Relaxed structures: P63/mmc Tl(10-10) on Im-3m Ta(110)

4 cells of Tl(10-10) on 10 of Ta(110), with [1-213] along [001]; the film is strained by +2.8% and −3.6% in the plane and +0.8% along its normal. The learned potential PET-MAD placed the film on the substrate, for up to three pairs of terminations. DFT then relaxed up to 6 Å on each side of the interface, with the rest of the substrate held and the rest of the film rigid, and the same atoms of each slab alone.

The interface (Ta50Tl32), relaxed in r2SCAN+rVV10:
82
Lattice="-3.8036 -5.3791 0 10.4599 -5.3791 0 0 0 34.56" pbc="T T F"
Ta 2.853 -8.071 6.686
Ta 5.706 -8.071 6.686
Ta -0.95 -5.382 6.686
Ta 1.902 -5.382 6.686
Ta 4.755 -5.382 6.686
Ta 7.608 -5.382 6.686
Ta -1.901 -2.692 6.686
Ta 0.951 -2.692 6.686
Ta 3.804 -2.692 6.686
Ta 0.001 -0.003 6.686
Ta 4.755 -9.414 8.891
Ta 0.951 -6.725 8.891
Ta 3.804 -6.725 8.891
Ta 6.657 -6.725 8.891
Ta -2.852 -4.035 8.891
Ta 0 -4.035 8.891
Ta 2.853 -4.035 8.891
Ta 5.706 -4.035 8.891
Ta -0.951 -1.346 8.891
Ta 1.902 -1.346 8.891
Ta 2.853 -8.069 11.255
Ta 5.705 -8.069 11.255
Ta -0.951 -5.379 11.255
Ta 1.902 -5.379 11.255
Ta 4.755 -5.379 11.255
Ta 7.607 -5.379 11.255
Ta -1.902 -2.69 11.255
Ta 0.951 -2.69 11.255
Ta 3.804 -2.69 11.255
Ta 0 0 11.255
Ta 4.755 -9.413 13.578
Ta 0.953 -6.725 13.562
Ta 3.806 -6.728 13.582
Ta 6.658 -6.726 13.57
Ta -2.85 -4.038 13.568
Ta 0 -4.036 13.569
Ta 2.853 -4.037 13.558
Ta 5.707 -4.037 13.585
Ta -0.946 -1.346 13.562
Ta 1.903 -1.346 13.571
Ta 5.727 -8.075 15.846
Ta 1.9 -5.379 15.812
Ta 7.613 -5.397 15.835
Ta -1.884 -2.688 15.829
Ta 0.943 -2.691 15.847
Ta 3.792 -2.689 15.795
Ta 0.005 -0.012 15.833
Ta 2.864 -8.073 15.872
Ta -0.957 -5.368 15.85
Ta 4.758 -5.397 15.864
Tl 4.478 -9.266 18.361
Tl 6.417 -6.523 18.424
Tl 0.621 -4.433 18.407
Tl -2.686 -4.137 18.357
Tl 4.968 -3.623 18.392
Tl 2.472 -1.635 18.385
Tl -0.781 -1.406 18.403
Tl 3.154 -6.281 18.478
Tl 6.137 -8.506 20.981
Tl 2.634 -8.31 21.034
Tl 2.699 -3.335 20.969
Tl -0.89 -3.211 20.998
Tl 8.028 -5.764 21.546
Tl 4.638 -5.747 21.644
Tl 1.028 -0.537 21.6
Tl 0.713 -5.89 21.762
Tl 4.233 -8.505 23.964
Tl 7.799 -8.505 23.964
Tl 0.905 -3.126 23.964
Tl 4.471 -3.126 23.964
Tl -0.995 -5.817 24.92
Tl 2.571 -5.816 24.92
Tl 6.137 -5.816 24.92
Tl 9.703 -5.816 24.92
Tl 2.438 -8.504 27.003
Tl 6.003 -8.504 27.003
Tl -0.89 -3.125 27.003
Tl 2.675 -3.125 27.003
Tl -2.783 -5.812 27.959
Tl 0.782 -5.812 27.959
Tl 4.348 -5.812 27.959
Tl 7.914 -5.812 27.959

The strained slab of P63/mmc Tl(10-10) alone (Tl32), relaxed in r2SCAN+rVV10:
32
Lattice="-3.8036 -5.3791 0 10.4599 -5.3791 0 0 0 24" pbc="T T F"
Tl 4.67 -8.515 7.099
Tl 8.241 -8.513 7.098
Tl 1.35 -3.129 7.088
Tl 4.906 -3.149 7.089
Tl -0.542 -5.819 7.892
Tl 3.006 -5.827 7.895
Tl 6.579 -5.827 7.902
Tl -0.311 -0.438 7.897
Tl 2.792 -8.498 10.045
Tl 6.364 -8.496 10.048
Tl -0.526 -3.11 10.041
Tl 3.036 -3.119 10.04
Tl -2.395 -5.804 10.946
Tl 1.162 -5.804 10.95
Tl 4.725 -5.809 10.949
Tl 8.296 -5.805 10.95
Tl 4.195 -8.494 13.036
Tl 7.761 -8.494 13.036
Tl 0.867 -3.115 13.036
Tl 4.433 -3.115 13.036
Tl -1.033 -5.806 13.992
Tl 2.533 -5.806 13.992
Tl 6.099 -5.806 13.992
Tl 9.665 -5.806 13.992
Tl 2.4 -8.493 16.075
Tl 5.965 -8.493 16.075
Tl -0.929 -3.114 16.075
Tl 2.637 -3.114 16.075
Tl -2.822 -5.802 17.032
Tl 0.744 -5.802 17.032
Tl 4.31 -5.802 17.032
Tl 7.876 -5.802 17.032
